Relaxed structures from a DFT study of one Fe atom on free-standing monolayer 1H-MoS2 with O in place of one S of the upper face

They can include metastable forms and reference structures, such as a clean host or a free molecule. Learned potentials proposed many of the starting structures, and made any amorphous part.

A slab (FeMo27OS53), relaxed in r2SCAN+rVV10:
82
Lattice="14.2758 8.2421 0 -14.2758 8.2421 0 0 0 17" pbc="T T F"
S -14.266 8.235 6.448
S -4.764 2.75 6.625
S 1.601 2.744 6.586
S -1.592 2.757 6.589
S 4.763 2.751 6.615
S -9.511 5.491 6.604
S -6.341 5.492 6.626
S -3.173 5.491 6.625
S 0.001 5.502 6.61
S 3.174 5.49 6.623
S 6.345 5.496 6.626
S -7.93 8.244 6.618
S -4.757 8.242 6.628
S -1.587 8.24 6.627
S 1.587 8.241 6.625
S 4.758 8.24 6.628
S 7.934 8.244 6.624
S 11.092 8.241 6.589
S -11.1 8.256 6.577
S -6.344 10.988 6.624
S -3.168 10.989 6.623
S -0.002 10.983 6.616
S 3.17 10.987 6.618
S 6.348 10.987 6.626
S -4.765 13.731 6.609
S -1.576 13.724 6.586
S 1.575 13.726 6.577
Mo -1.535 0.886 8.036
Mo 1.542 0.892 8.087
Mo -11.119 6.419 8.134
Mo -3.165 14.643 8.15
Mo -0.002 14.701 8.088
Mo 3.169 3.649 8.171
Mo -6.345 3.663 8.186
Mo -3.177 3.652 8.177
Mo 0.011 3.661 8.151
Mo 6.345 3.662 8.18
Mo -7.937 6.412 8.172
Mo -4.757 6.41 8.183
Mo -1.584 6.404 8.18
Mo 1.585 6.406 8.177
Mo 4.757 6.406 8.183
Mo 7.937 6.41 8.179
Mo -9.531 9.157 8.163
Mo -6.349 9.158 8.181
Mo -3.17 9.161 8.183
Mo 0.001 9.158 8.18
Mo 3.17 9.16 8.181
Mo 6.345 9.156 8.183
Mo 9.524 9.166 8.176
Mo -4.756 11.907 8.177
Mo -1.576 11.915 8.171
Mo 1.579 11.916 8.164
Mo 4.753 11.909 8.172
O -14.273 8.24 9.212
S -4.753 2.743 9.742
S 1.561 2.684 9.695
S -9.543 5.509 9.714
S -6.352 5.499 9.736
S -3.17 5.485 9.735
S 0.005 5.48 9.728
S 3.167 5.478 9.733
S 6.348 5.494 9.737
S -11.169 8.245 9.684
S -7.949 8.242 9.729
S -4.76 8.244 9.739
S -1.584 8.239 9.737
S 1.586 8.239 9.736
S 4.756 8.241 9.738
S 7.94 8.244 9.735
S -9.525 10.979 9.728
S -6.343 10.99 9.735
S -3.162 11.002 9.733
S 0.004 11 9.729
S 3.162 11.004 9.729
S 6.337 10.992 9.736
S -4.744 13.739 9.727
S -1.545 13.789 9.696
S 1.551 13.791 9.685
S -1.546 2.763 9.803
S 11.11 8.199 9.802
Fe -1.304 0.752 10.552

A slab (FeMo27OS53), relaxed in r2SCAN+rVV10:
82
Lattice="14.2758 8.2421 0 -14.2758 8.2421 0 0 0 17" pbc="T T F"
S 14.273 8.241 6.362
S -1.597 2.728 6.494
S 1.596 2.737 6.483
S 4.768 2.753 6.515
S -9.516 5.493 6.502
S -6.345 5.496 6.519
S -3.175 5.485 6.52
S -0.002 5.497 6.502
S 3.175 5.49 6.517
S 6.352 5.5 6.538
S -7.934 8.248 6.517
S -4.757 8.243 6.532
S -1.593 8.243 6.527
S 1.586 8.242 6.52
S 4.759 8.243 6.532
S 7.931 8.242 6.545
S -11.108 8.257 6.483
S -6.337 10.994 6.539
S -3.172 10.991 6.546
S -0.008 10.988 6.524
S 3.162 10.993 6.52
S 6.341 10.985 6.527
S 9.512 10.984 6.524
S 1.564 13.738 6.495
S 9.53 5.503 6.582
S 11.105 8.233 6.554
S -1.593 13.743 6.554
Mo -1.499 0.887 8.02
Mo 1.527 0.882 8
Mo 0.003 3.65 8.04
Mo -11.114 6.421 8.04
Mo 0.018 14.745 8.021
Mo -3.166 3.647 8.072
Mo 3.166 3.647 8.063
Mo -6.349 3.668 8.079
Mo 6.343 3.663 8.089
Mo -7.94 6.413 8.069
Mo -4.759 6.404 8.08
Mo -1.585 6.4 8.072
Mo 1.583 6.402 8.068
Mo 4.749 6.406 8.085
Mo 7.92 6.427 8.106
Mo 11.118 6.419 8.111
Mo -9.535 9.161 8.063
Mo -6.353 9.153 8.085
Mo -3.172 9.154 8.096
Mo 0.002 9.153 8.08
Mo 3.167 9.162 8.08
Mo 6.341 9.162 8.096
Mo 9.51 9.17 8.091
Mo -4.75 11.889 8.107
Mo -1.58 11.894 8.092
Mo 1.574 11.919 8.073
Mo 4.75 11.913 8.072
O 0.021 0.013 9.097
S -1.543 2.707 9.603
S 1.558 2.689 9.594
S 4.742 2.738 9.63
S -4.759 2.762 9.637
S -9.539 5.51 9.616
S -6.355 5.5 9.632
S -3.165 5.477 9.63
S 0.002 5.469 9.616
S 3.157 5.474 9.628
S 6.324 5.494 9.648
S -11.168 8.248 9.594
S -7.957 8.24 9.629
S -4.765 8.232 9.642
S -1.58 8.226 9.637
S 1.586 8.231 9.632
S 4.746 8.243 9.642
S -6.356 10.973 9.648
S 0.013 10.982 9.638
S 3.161 11.005 9.63
S 6.334 11.004 9.637
S 1.573 13.795 9.602
S 7.931 8.258 9.66
S 11.176 8.371 9.726
S -3.159 10.983 9.661
S -1.439 13.737 9.727
S 9.435 5.449 9.769
Fe 11.14 6.435 10.638

A slab (FeMo27OS53), relaxed in r2SCAN+rVV10:
82
Lattice="14.2758 8.2421 0 -14.2758 8.2421 0 0 0 17" pbc="T T F"
S -0.001 0.014 6.574
S 9.521 5.496 6.645
S -11.115 8.255 6.643
S 11.113 8.255 6.643
S -1.569 13.731 6.638
S 1.567 13.731 6.638
S 4.753 13.738 6.645
S -4.764 2.753 6.657
S -1.587 2.756 6.687
S 1.585 2.756 6.688
S 4.761 2.753 6.657
S -6.347 5.504 6.657
S -3.171 5.503 6.673
S -0.001 5.476 6.701
S 3.169 5.504 6.673
S 6.344 5.504 6.657
S -4.757 8.248 6.665
S -1.584 8.234 6.677
S 1.582 8.234 6.677
S 4.755 8.248 6.665
S -7.938 8.252 6.655
S 7.936 8.252 6.655
S -6.341 10.994 6.655
S -3.164 10.989 6.66
S -0.001 10.981 6.663
S 3.162 10.989 6.66
S 6.339 10.994 6.655
Mo -1.548 0.901 8.175
Mo 1.545 0.901 8.175
Mo -6.354 3.669 8.212
Mo -3.19 3.674 8.219
Mo 3.188 3.674 8.219
Mo 6.351 3.669 8.212
Mo -7.941 6.416 8.208
Mo -4.765 6.418 8.222
Mo -1.59 6.41 8.242
Mo 1.588 6.41 8.242
Mo 4.763 6.418 8.222
Mo 7.939 6.416 8.208
Mo -9.527 9.163 8.211
Mo -6.349 9.164 8.214
Mo -3.172 9.163 8.224
Mo -0.001 9.159 8.23
Mo 3.17 9.163 8.224
Mo 6.347 9.164 8.214
Mo 9.525 9.163 8.211
Mo -4.753 11.912 8.209
Mo -1.578 11.914 8.214
Mo 1.576 11.914 8.214
Mo 4.75 11.912 8.209
Mo -3.158 14.653 8.19
Mo -0.001 14.688 8.167
Mo 3.156 14.653 8.19
Mo -0.001 3.652 8.267
O -0.001 16.399 9.387
S -11.144 8.237 9.743
S 11.142 8.237 9.743
S -9.535 5.506 9.759
S -6.36 5.501 9.769
S -3.19 5.5 9.787
S -0.001 5.495 9.805
S 3.187 5.5 9.787
S 6.357 5.501 9.769
S 9.533 5.506 9.759
S -7.943 8.245 9.767
S -1.59 8.25 9.789
S 1.588 8.25 9.789
S 7.941 8.245 9.767
S -4.767 8.251 9.776
S 4.764 8.251 9.776
S -9.501 10.993 9.769
S -6.339 10.998 9.767
S -3.168 11.004 9.772
S -0.001 11 9.778
S 3.165 11.004 9.772
S 6.337 10.998 9.768
S 9.499 10.993 9.769
S -1.559 13.772 9.751
S 1.557 13.772 9.751
S -1.647 2.741 9.879
S 1.645 2.741 9.879
Fe -0.001 1.481 10.426

A slab (FeMo27OS53), relaxed in r2SCAN+rVV10:
82
Lattice="14.2758 8.2421 0 -14.2758 8.2421 0 0 0 17" pbc="T T F"
S -0.009 10.95 6.64
S -1.668 13.674 6.589
S 1.648 13.674 6.589
S -1.599 2.735 6.705
S 1.58 2.735 6.705
S -9.518 5.496 6.678
S -6.36 5.486 6.693
S -3.191 5.486 6.686
S -0.009 5.496 6.674
S 3.172 5.487 6.685
S 6.341 5.486 6.693
S 9.498 5.495 6.678
S -7.967 8.244 6.702
S -4.791 8.23 6.683
S -1.608 8.226 6.667
S 1.589 8.226 6.667
S 4.772 8.23 6.683
S 7.948 8.244 6.703
S -11.154 8.275 6.717
S 11.136 8.275 6.718
S -9.53 10.978 6.703
S -6.366 10.981 6.689
S -3.206 10.958 6.657
S 3.187 10.959 6.657
S 6.347 10.981 6.689
S 9.512 10.978 6.704
S -0.009 16.475 6.692
Mo -0.01 14.528 8.026
Mo -0.009 3.682 8.244
Mo -7.946 6.406 8.248
Mo -4.775 6.405 8.245
Mo -1.599 6.408 8.233
Mo 1.58 6.408 8.233
Mo 4.756 6.406 8.245
Mo 7.927 6.406 8.248
Mo 11.1 6.409 8.222
Mo -3.194 9.144 8.228
Mo -0.009 9.14 8.214
Mo 3.175 9.144 8.228
Mo -6.366 9.152 8.248
Mo 6.348 9.153 8.249
Mo -4.767 11.897 8.231
Mo -1.597 11.863 8.188
Mo 1.578 11.864 8.188
Mo 4.748 11.898 8.231
Mo 3.156 14.652 8.222
Mo -1.532 0.941 8.286
Mo 1.514 0.942 8.286
Mo -3.185 3.669 8.254
Mo 3.167 3.669 8.254
Mo 6.335 3.657 8.253
Mo -9.551 9.158 8.271
Mo 9.532 9.158 8.271
Mo 7.922 11.899 8.254
O -0.008 0.492 9.653
S 4.746 2.749 9.817
S -1.595 2.785 9.812
S 1.576 2.785 9.812
S -6.359 5.492 9.806
S -3.183 5.504 9.801
S -0.009 5.51 9.796
S 3.164 5.504 9.801
S 6.34 5.492 9.806
S -11.173 8.228 9.812
S -7.952 8.236 9.811
S -4.773 8.238 9.797
S -1.596 8.24 9.781
S 1.578 8.24 9.781
S 4.754 8.238 9.798
S 7.933 8.236 9.811
S 11.155 8.227 9.812
S -6.346 10.987 9.801
S -3.173 10.98 9.775
S -0.009 10.972 9.757
S 3.154 10.98 9.775
S 6.327 10.987 9.801
S 9.511 10.991 9.818
S -4.756 13.731 9.785
S -1.587 13.735 9.765
S 1.566 13.737 9.764
S 4.736 13.732 9.786
Fe -0.013 15.304 10.411

A slab (FeMo27OS53), relaxed in r2SCAN+rVV10:
82
Lattice="14.2758 8.2421 0 -14.2758 8.2421 0 0 0 17" pbc="T T F"
Fe 12.655 9.165 6.375
S 0.108 16.41 7.163
S -1.597 2.849 7.326
S 11 8.183 7.327
S 1.615 2.737 7.434
S -1.572 13.7 7.435
S -6.351 5.495 7.505
S -3.186 5.502 7.492
S 0.011 5.509 7.478
S 3.179 5.489 7.5
S 6.341 5.484 7.507
S -11.085 8.245 7.456
S -7.93 8.235 7.506
S -4.763 8.236 7.515
S -1.589 8.234 7.507
S 1.59 8.236 7.51
S 4.752 8.232 7.515
S 7.908 8.234 7.492
S -9.503 10.982 7.494
S -6.347 10.973 7.51
S -3.174 10.971 7.5
S 0.004 10.964 7.494
S 3.17 10.976 7.506
S 6.332 10.979 7.505
S 9.493 10.992 7.469
S -4.776 13.703 7.478
S 1.583 13.703 7.456
S 4.762 13.724 7.49
Mo -12.745 9.121 8.945
Mo 12.756 9.108 8.896
Mo -0.006 14.702 8.945
Mo -3.187 3.643 9.019
Mo 0.022 3.64 8.992
Mo 3.171 3.638 9.034
Mo -1.586 6.391 9.048
Mo 7.939 6.403 9.049
Mo -9.531 9.151 9.047
Mo 9.518 9.164 9.02
Mo -1.575 11.903 9.034
Mo 1.576 11.904 9.047
Mo 7.925 11.898 9.049
Mo -3.151 14.628 8.992
Mo 3.154 14.652 9.016
Mo -7.942 6.404 9.059
Mo -4.761 6.401 9.064
Mo 1.587 6.396 9.055
Mo 4.757 6.397 9.067
Mo -6.351 9.148 9.071
Mo -3.171 9.149 9.067
Mo 0 9.146 9.063
Mo 6.343 9.148 9.064
Mo 3.169 9.151 9.071
Mo -7.93 11.895 9.063
Mo -4.756 11.895 9.056
Mo 4.749 11.901 9.06
O 14.262 8.239 9.966
S -1.552 2.648 10.498
S 1.55 2.669 10.547
S 11.197 8.246 10.498
S -1.546 13.79 10.548
S -0.001 5.443 10.588
S -6.352 5.482 10.615
S -3.164 5.455 10.602
S 3.163 5.46 10.61
S 6.356 5.489 10.617
S -11.187 8.241 10.562
S -7.956 8.234 10.618
S -4.758 8.23 10.625
S -1.585 8.219 10.617
S 1.582 8.224 10.622
S 4.759 8.231 10.625
S 7.96 8.238 10.602
S -9.533 10.974 10.608
S -6.341 10.985 10.622
S -3.156 10.998 10.61
S -0.004 10.994 10.608
S 3.158 10.998 10.618
S 6.342 10.986 10.615
S 9.53 10.971 10.586
S -4.724 13.746 10.588
S 4.725 13.745 10.601
S 1.536 13.793 10.562

A slab (FeMo27OS53), relaxed in r2SCAN+rVV10:
82
Lattice="14.2758 8.2421 0 -14.2758 8.2421 0 0 0 17" pbc="T T F"
S -0.001 16.447 6.473
S -1.593 2.724 6.568
S 1.591 2.724 6.568
S -4.766 2.753 6.584
S 4.764 2.753 6.584
S -6.341 5.5 6.594
S -3.171 5.487 6.594
S -0.001 5.49 6.586
S 3.169 5.487 6.594
S 6.339 5.5 6.594
S -7.927 8.25 6.593
S -1.589 8.243 6.621
S 1.587 8.243 6.621
S 7.925 8.25 6.593
S -11.111 8.257 6.575
S -4.746 8.25 6.612
S 4.744 8.25 6.612
S 11.108 8.257 6.574
S -6.331 10.994 6.606
S 6.329 10.994 6.606
S -4.763 13.732 6.598
S 4.76 13.732 6.598
S -3.14 11.005 6.658
S -0.001 11.002 6.699
S 3.138 11.005 6.658
S -1.558 13.724 6.671
S 1.556 13.724 6.671
Mo -1.526 0.88 8.095
Mo 1.524 0.88 8.095
Mo -3.168 3.644 8.14
Mo -0.001 3.639 8.123
Mo 3.166 3.644 8.14
Mo -6.345 3.666 8.15
Mo 6.343 3.666 8.15
Mo -11.087 6.439 8.143
Mo -7.928 6.418 8.15
Mo 7.925 6.418 8.149
Mo 11.085 6.439 8.143
Mo -9.525 9.17 8.14
Mo 9.523 9.17 8.14
Mo -4.755 6.405 8.155
Mo -1.587 6.391 8.156
Mo 1.585 6.391 8.156
Mo 4.753 6.405 8.155
Mo -0.001 9.125 8.186
Mo -6.346 9.161 8.159
Mo -3.172 9.153 8.186
Mo 3.169 9.153 8.186
Mo 6.344 9.161 8.159
Mo -4.761 11.914 8.175
Mo -1.578 11.916 8.247
Mo 1.576 11.916 8.247
Mo 4.759 11.914 8.175
Mo -0.001 14.743 8.175
O -0.001 0.022 9.196
S -4.754 2.748 9.701
S -1.559 2.691 9.679
S 1.557 2.691 9.679
S 4.752 2.748 9.701
S -9.502 5.52 9.712
S -6.344 5.496 9.707
S -3.17 5.466 9.706
S -0.001 5.455 9.7
S 3.168 5.466 9.706
S 6.341 5.496 9.707
S 9.5 5.52 9.712
S -4.769 8.232 9.722
S -1.596 8.2 9.733
S 1.594 8.2 9.733
S 4.767 8.232 9.722
S -11.143 8.279 9.685
S -7.944 8.25 9.705
S 7.942 8.25 9.705
S 11.141 8.279 9.685
S -6.356 10.992 9.717
S 6.354 10.992 9.717
S -3.195 10.988 9.754
S 3.193 10.988 9.754
S -1.69 13.882 9.841
S 1.688 13.882 9.841
S -0.001 10.866 9.881
Fe -0.001 12.873 10.527

A slab (FeMo27OS53, net moment 2 μB), relaxed in r2SCAN+rVV10:
82
Lattice="14.2758 8.2421 0 -14.2758 8.2421 0 0 0 17" pbc="T T F"
S 0.058 0.327 6.777
S 1.613 3.097 6.857
S 4.736 2.742 7.029
S -1.619 2.842 6.99
S -3.22 5.5 7.036
S -0.037 5.634 7.002
S 3.216 5.601 7.03
S -11.246 8.201 7.047
S -8.014 8.203 7.047
S -1.652 8.239 7.046
S 11.188 8.213 7.023
S 1.592 8.264 7.048
S -6.408 10.942 7.049
S -3.316 10.859 7.015
S 3.193 10.923 7.048
S 9.519 10.946 7.049
S -1.657 13.516 7.022
S 1.572 13.6 7.021
S 4.826 13.621 6.987
S -6.365 5.442 7.057
S 6.364 5.481 7.054
S -4.853 8.182 7.051
S 4.806 8.242 7.06
S 7.984 8.204 7.061
S -0.054 10.899 7.071
S 6.372 10.928 7.062
S -4.75 13.686 7.062
Mo 1.52 1.415 8.437
Mo -1.5 0.999 8.497
Mo -0.006 3.815 8.527
Mo 1.028 15.505 8.484
Mo 6.309 3.641 8.602
Mo -3.185 3.673 8.584
Mo 3.175 3.771 8.563
Mo -7.962 6.357 8.608
Mo -4.806 6.369 8.612
Mo -1.639 6.432 8.593
Mo 4.797 6.43 8.613
Mo 7.957 6.376 8.613
Mo 1.587 6.456 8.591
Mo -9.607 9.146 8.574
Mo -6.43 9.11 8.609
Mo -3.275 9.088 8.613
Mo -0.036 9.106 8.611
Mo 3.2 9.129 8.621
Mo 6.396 9.12 8.625
Mo 9.591 9.11 8.6
Mo -1.781 11.715 8.604
Mo -4.818 11.827 8.609
Mo 1.61 11.786 8.612
Mo 4.781 11.84 8.619
Mo 7.938 11.855 8.617
Fe -0.199 13.73 8.575
Mo 3.32 14.45 8.579
Mo -3.11 14.584 8.584
O 0.097 0.411 9.587
S -11.347 8.22 10.013
S 4.696 2.73 10.132
S -1.548 2.781 10.088
S -0.031 5.568 10.139
S -8.047 8.215 10.148
S 11.286 8.222 10.103
S -1.64 13.545 10.146
S -4.727 13.697 10.143
S 1.534 13.654 10.131
S 1.556 2.973 10.16
S -6.368 5.448 10.171
S -3.199 5.478 10.161
S 6.361 5.469 10.168
S 3.19 5.554 10.154
S -4.856 8.181 10.176
S -1.647 8.219 10.168
S 1.583 8.238 10.17
S 4.801 8.23 10.184
S 8.009 8.202 10.17
S -6.416 10.944 10.168
S -3.311 10.867 10.206
S -0.059 10.903 10.153
S 3.183 10.931 10.191
S 6.375 10.936 10.184
S 9.553 10.943 10.155
S 4.796 13.65 10.223

A slab (FeMo27OS53), relaxed in r2SCAN+rVV10:
82
Lattice="14.2758 8.2421 0 -14.2758 8.2421 0 0 0 17" pbc="T T F"
Fe -0.002 14.602 6.375
S -0.001 0.115 7.162
S -1.681 13.662 7.326
S 1.679 13.662 7.326
S -11.089 8.26 7.434
S 11.087 8.26 7.434
S -1.608 2.749 7.454
S 1.606 2.749 7.454
S 4.768 2.751 7.494
S -9.49 5.484 7.478
S -6.339 5.488 7.51
S -3.177 5.487 7.506
S -0.001 5.492 7.489
S 3.175 5.487 7.506
S 6.338 5.488 7.51
S 9.488 5.484 7.478
S -7.925 8.238 7.5
S -4.762 8.229 7.515
S -1.593 8.224 7.506
S 1.591 8.224 7.505
S 4.76 8.229 7.515
S 7.923 8.238 7.5
S -6.347 10.979 7.507
S -3.182 10.961 7.493
S -0.001 10.954 7.47
S 3.18 10.961 7.493
S 6.345 10.979 7.507
S 9.506 10.993 7.494
Mo -12.74 9.116 8.942
Mo 12.738 9.116 8.942
Mo -0.001 14.722 8.895
Mo -3.17 3.642 9.046
Mo -0.001 3.634 9.014
Mo 3.168 3.642 9.046
Mo -11.104 6.428 8.991
Mo 11.102 6.428 8.992
Mo -9.531 9.156 9.034
Mo 9.529 9.156 9.034
Mo -4.753 11.903 9.049
Mo -1.572 11.89 9.02
Mo 1.57 11.89 9.02
Mo 4.751 11.903 9.049
Mo -7.934 6.406 9.055
Mo -4.757 6.398 9.071
Mo -1.586 6.391 9.059
Mo 1.584 6.391 9.059
Mo 4.755 6.398 9.071
Mo 7.932 6.406 9.056
Mo -3.174 9.148 9.064
Mo -0.001 9.144 9.05
Mo 3.172 9.148 9.064
Mo -6.349 9.151 9.067
Mo 6.347 9.151 9.067
Mo -7.931 11.898 9.063
Mo 7.929 11.899 9.063
O -0.001 16.462 9.964
S -11.182 8.238 10.546
S 11.179 8.238 10.547
S -1.528 13.804 10.498
S 1.526 13.804 10.497
S -1.554 2.663 10.56
S 1.552 2.662 10.56
S -0.001 5.448 10.601
S -6.353 5.488 10.622
S -3.164 5.465 10.618
S 3.162 5.465 10.618
S 6.351 5.488 10.622
S -7.957 8.239 10.61
S -4.76 8.235 10.625
S -1.582 8.229 10.616
S 1.58 8.229 10.616
S 4.758 8.235 10.625
S 7.955 8.239 10.61
S -9.53 10.971 10.608
S -6.336 10.99 10.617
S -3.153 11.004 10.602
S -0.001 10.998 10.587
S 3.151 11.004 10.602
S 6.334 10.99 10.617
S 9.528 10.971 10.608
S -4.724 13.75 10.588
S 4.722 13.75 10.588

A slab (FeMo27OS53, net moment 2 μB), relaxed in r2SCAN+rVV10:
82
Lattice="14.2758 8.2421 0 -14.2758 8.2421 0 0 0 17" pbc="T T F"
S -1.869 13.562 6.546
S 9.415 5.463 6.832
S 11.121 8.289 6.847
S -3.252 10.919 6.841
S -1.586 2.739 6.89
S 1.584 2.782 6.876
S -6.366 5.485 6.927
S -3.191 5.493 6.882
S -0.013 5.522 6.874
S 3.161 5.498 6.902
S 6.301 5.461 6.897
S -4.821 8.222 6.906
S -1.611 8.248 6.873
S 4.754 8.243 6.897
S 7.921 8.233 6.879
S 1.577 8.256 6.892
S -6.419 10.946 6.906
S 0.051 10.995 6.894
S 6.341 10.983 6.921
S 9.508 10.982 6.889
S -8.013 8.227 6.987
S -9.563 10.93 6.967
S 3.166 11.016 6.969
S 4.75 13.721 6.985
S 0.006 16.412 6.982
S -11.176 8.188 7.109
S 1.565 13.767 7.162
Fe -0.412 14.42 7.929
Mo -1.643 11.894 8.328
Mo -3.206 14.625 8.304
Mo -3.176 3.662 8.439
Mo -0.005 3.708 8.443
Mo -1.604 6.422 8.431
Mo 1.568 6.428 8.445
Mo 7.901 6.396 8.429
Mo -3.208 9.138 8.434
Mo 9.526 9.136 8.43
Mo -0.03 9.161 8.439
Mo -4.804 11.883 8.409
Mo -1.565 0.934 8.458
Mo 6.309 3.648 8.482
Mo 3.144 3.689 8.484
Mo -7.917 6.384 8.528
Mo -4.764 6.397 8.46
Mo 4.747 6.411 8.454
Mo -6.383 9.141 8.493
Mo 3.172 9.142 8.465
Mo 6.355 9.139 8.456
Mo 4.8 11.878 8.525
Mo 7.942 11.882 8.47
Mo 1.486 1.116 8.558
Mo -9.572 9.144 8.576
Mo 1.591 11.867 8.574
Mo 3.29 14.527 8.698
Mo 0.749 15.206 9.465
S -1.488 13.816 9.733
O -0.018 0.452 9.811
S 11.143 8.191 9.949
S -3.189 11.003 9.945
S -4.744 13.734 9.934
S -1.599 2.77 9.994
S -6.296 5.463 10.042
S -3.167 5.489 9.999
S -0.028 5.532 9.998
S 3.156 5.535 10.016
S 6.333 5.496 10.013
S -4.767 8.231 10.019
S -1.615 8.245 9.994
S 1.555 8.248 10.004
S 4.766 8.226 10.013
S 7.95 8.214 9.996
S 6.393 10.935 10.044
S -6.354 10.994 10.021
S -0.086 10.991 9.995
S 9.539 10.955 10.001
S 4.724 2.774 10.07
S 1.548 2.901 10.091
S -11.247 8.249 10.139
S -7.941 8.231 10.088
S 3.212 10.902 10.061
S -9.353 5.404 10.162
S 1.93 13.474 10.454

A slab (FeMo27OS53), relaxed in r2SCAN+rVV10:
82
Lattice="14.2758 8.2421 0 -14.2758 8.2421 0 0 0 17" pbc="T T F"
S -0.003 0.021 6.448
S -4.768 2.757 6.616
S -1.604 2.751 6.578
S 1.597 2.751 6.578
S 4.761 2.757 6.616
S -9.513 5.5 6.61
S -6.348 5.503 6.625
S -3.179 5.502 6.619
S -0.004 5.509 6.604
S 3.171 5.502 6.619
S 6.341 5.503 6.625
S 9.506 5.5 6.61
S -11.102 8.264 6.586
S -7.937 8.254 6.624
S -4.764 8.25 6.629
S -1.59 8.254 6.627
S 1.583 8.254 6.627
S 4.757 8.251 6.629
S 7.93 8.254 6.624
S 11.095 8.264 6.586
S -6.347 10.997 6.627
S -3.173 10.998 6.625
S -0.004 10.991 6.626
S 3.165 10.999 6.625
S 6.339 10.997 6.627
S -1.596 13.735 6.589
S 1.588 13.735 6.59
Mo -0.005 14.72 8.036
Mo -1.548 0.897 8.088
Mo 1.541 0.897 8.087
Mo -0.004 3.653 8.135
Mo -6.347 3.671 8.18
Mo -3.169 3.659 8.164
Mo 3.162 3.659 8.164
Mo 6.34 3.671 8.181
Mo -11.103 6.43 8.15
Mo -7.938 6.42 8.177
Mo -4.761 6.415 8.182
Mo -1.589 6.412 8.173
Mo 1.582 6.412 8.173
Mo 4.753 6.415 8.182
Mo 7.931 6.42 8.178
Mo 11.096 6.429 8.151
Mo -9.535 9.169 8.172
Mo -6.353 9.166 8.184
Mo -3.177 9.167 8.183
Mo -0.004 9.165 8.187
Mo 3.17 9.167 8.184
Mo 6.345 9.166 8.184
Mo 9.527 9.169 8.172
Mo -4.759 11.918 8.18
Mo -1.578 11.914 8.177
Mo 1.571 11.914 8.177
Mo 4.751 11.918 8.18
O -0.004 0.012 9.213
S -1.56 2.697 9.685
S 1.553 2.697 9.685
S -4.75 2.753 9.729
S 4.743 2.753 9.729
S -9.531 5.514 9.728
S -6.351 5.503 9.736
S -3.168 5.486 9.73
S -0.004 5.473 9.715
S 3.161 5.486 9.73
S 6.343 5.503 9.736
S 9.523 5.514 9.728
S -4.764 8.248 9.739
S -1.59 8.241 9.737
S 1.583 8.242 9.737
S 4.757 8.248 9.739
S -11.174 8.259 9.696
S -7.951 8.253 9.733
S 7.944 8.253 9.734
S 11.167 8.259 9.696
S -6.347 11 9.738
S -3.169 11.004 9.735
S -0.004 11.004 9.743
S 3.162 11.004 9.735
S 6.34 11.001 9.737
S -1.624 13.771 9.803
S 1.616 13.772 9.802
Fe -0.004 14.986 10.552

A slab (FeMo27OS53), relaxed in r2SCAN+rVV10:
82
Lattice="14.2758 8.2421 0 -14.2758 8.2421 0 0 0 17" pbc="T T F"
Fe 12.672 7.331 6.461
S 0.148 0.1 7.033
S 10.986 8.343 7.21
S -1.569 13.608 7.211
S -1.593 2.791 7.325
S 1.608 13.73 7.325
S -4.787 2.794 7.391
S 1.631 2.78 7.36
S 4.777 2.772 7.409
S -9.499 5.509 7.394
S -6.346 5.519 7.423
S -3.175 5.517 7.408
S 0.009 5.525 7.393
S 3.183 5.514 7.418
S 6.335 5.511 7.413
S 9.484 5.49 7.357
S -4.759 8.25 7.428
S -1.584 8.247 7.419
S 1.595 8.25 7.423
S -11.065 8.286 7.36
S -7.922 8.262 7.419
S 4.753 8.259 7.428
S 7.898 8.271 7.398
S -6.348 10.994 7.413
S -3.176 10.968 7.398
S 0.014 10.964 7.391
S 3.179 10.998 7.408
S 6.338 11.01 7.42
Mo -1.523 0.895 8.77
Mo 11.121 6.435 8.832
Mo 0.002 14.739 8.771
Mo 1.549 0.908 8.858
Mo -3.166 3.663 8.933
Mo 0.011 3.66 8.907
Mo -11.113 6.442 8.907
Mo 7.936 6.433 8.945
Mo 9.509 9.193 8.932
Mo -4.749 11.92 8.945
Mo -1.572 11.902 8.932
Mo 1.577 11.932 8.934
Mo -6.35 3.686 8.973
Mo 3.18 3.67 8.959
Mo 6.353 3.682 8.973
Mo -7.937 6.433 8.973
Mo -4.755 6.42 8.981
Mo -1.58 6.412 8.967
Mo 1.59 6.415 8.973
Mo 4.76 6.426 8.982
Mo -9.52 9.182 8.959
Mo -6.343 9.173 8.982
Mo -3.168 9.165 8.976
Mo 0.005 9.163 8.973
Mo 3.17 9.178 8.981
Mo 6.341 9.179 8.976
Mo 4.751 11.931 8.967
O -0.009 0.009 9.837
S -1.545 2.656 10.421
S 11.197 8.256 10.376
S -1.54 13.832 10.376
S 1.516 13.839 10.422
S 1.556 2.695 10.467
S -4.739 2.756 10.506
S 4.757 2.761 10.525
S -9.556 5.534 10.506
S -6.351 5.512 10.535
S -3.158 5.474 10.518
S 0.002 5.462 10.506
S 3.17 5.491 10.531
S 6.368 5.519 10.525
S 9.578 5.544 10.455
S -1.58 8.244 10.531
S 1.586 8.249 10.535
S -11.176 8.263 10.467
S -7.947 8.264 10.532
S -4.753 8.254 10.539
S 4.759 8.262 10.539
S 7.956 8.259 10.509
S -6.325 11.019 10.525
S -3.157 11.024 10.509
S 0.004 11.023 10.506
S 3.149 11.034 10.519
S 6.337 11.015 10.531
